Relaxed point defects in TeSb2Ba4 (I-42d)

Each is one defect in a periodic cell, named by the atoms that it adds and removes. Nearby atoms may have rearranged, and its site needn't be the most stable one. Unless it was free, the lattice is the bulk crystal's, which may come from another functional.

One Te vacancy (Ba48Sb24Te11), relaxed in r2SCAN+rVV10:
83
Lattice="10.4544 0 0 0 10.4544 0 0 0 31.2616" pbc="T T T"
Ba 3.365 0.757 0.582
Ba 7.09 9.697 0.582
Sb 6.579 2.61 1.304
Sb 3.875 7.844 1.304
Ba 3.379 4.449 2.006
Ba 7.075 6.006 2.006
Te 0 5.227 2.609
Ba 9.667 1.857 3.248
Ba 0.788 8.597 3.248
Sb 2.606 1.345 3.9
Sb 7.848 9.109 3.9
Ba 5.988 1.844 4.611
Ba 4.467 8.61 4.611
Te 5.227 5.227 5.206
Ba 1.851 4.458 5.817
Ba 8.603 5.996 5.817
Sb 9.103 2.615 6.53
Sb 1.352 7.84 6.53
Ba 1.845 0.771 7.217
Ba 8.609 9.683 7.217
Te 5.227 0 7.813
Ba 5.996 3.378 8.421
Ba 4.459 7.076 8.421
Sb 2.614 3.878 9.122
Sb 7.841 6.576 9.122
Ba 9.686 3.382 9.829
Ba 0.769 7.072 9.829
Te 0 0 10.424
Ba 3.379 0.768 11.025
Ba 7.076 9.686 11.025
Sb 6.576 2.614 11.726
Sb 3.879 7.841 11.726
Ba 3.382 4.457 12.426
Ba 7.073 5.998 12.426
Te 0 5.227 13.029
Ba 9.684 1.847 13.63
Ba 0.77 8.608 13.63
Sb 2.613 1.35 14.328
Sb 7.841 9.105 14.328
Ba 5.997 1.847 15.029
Ba 4.458 8.608 15.029
Te 5.227 5.227 15.631
Ba 1.847 4.458 16.233
Ba 8.608 5.997 16.233
Sb 9.105 2.613 16.933
Sb 1.35 7.841 16.933
Ba 1.847 0.77 17.631
Ba 8.608 9.684 17.631
Te 5.227 0 18.232
Ba 5.998 3.382 18.835
Ba 4.457 7.073 18.835
Sb 2.614 3.879 19.536
Sb 7.841 6.576 19.536
Ba 9.686 3.379 20.237
Ba 0.768 7.076 20.237
Te 0 0 20.838
Ba 3.382 0.769 21.432
Ba 7.072 9.686 21.432
Sb 6.576 2.614 22.14
Sb 3.878 7.841 22.14
Ba 3.378 4.459 22.84
Ba 7.076 5.996 22.84
Te 0 5.227 23.448
Ba 9.683 1.845 24.044
Ba 0.771 8.609 24.044
Sb 2.615 1.352 24.731
Sb 7.84 9.103 24.731
Ba 5.996 1.851 25.445
Ba 4.458 8.603 25.445
Te 5.227 5.227 26.056
Ba 1.844 4.467 26.651
Ba 8.61 5.988 26.651
Sb 9.109 2.606 27.362
Sb 1.345 7.848 27.362
Ba 1.857 0.788 28.014
Ba 8.597 9.667 28.014
Te 5.227 0 28.652
Ba 6.006 3.379 29.256
Ba 4.449 7.075 29.256
Sb 2.61 3.875 29.958
Sb 7.844 6.579 29.958
Ba 9.697 3.365 30.68
Ba 0.757 7.09 30.68
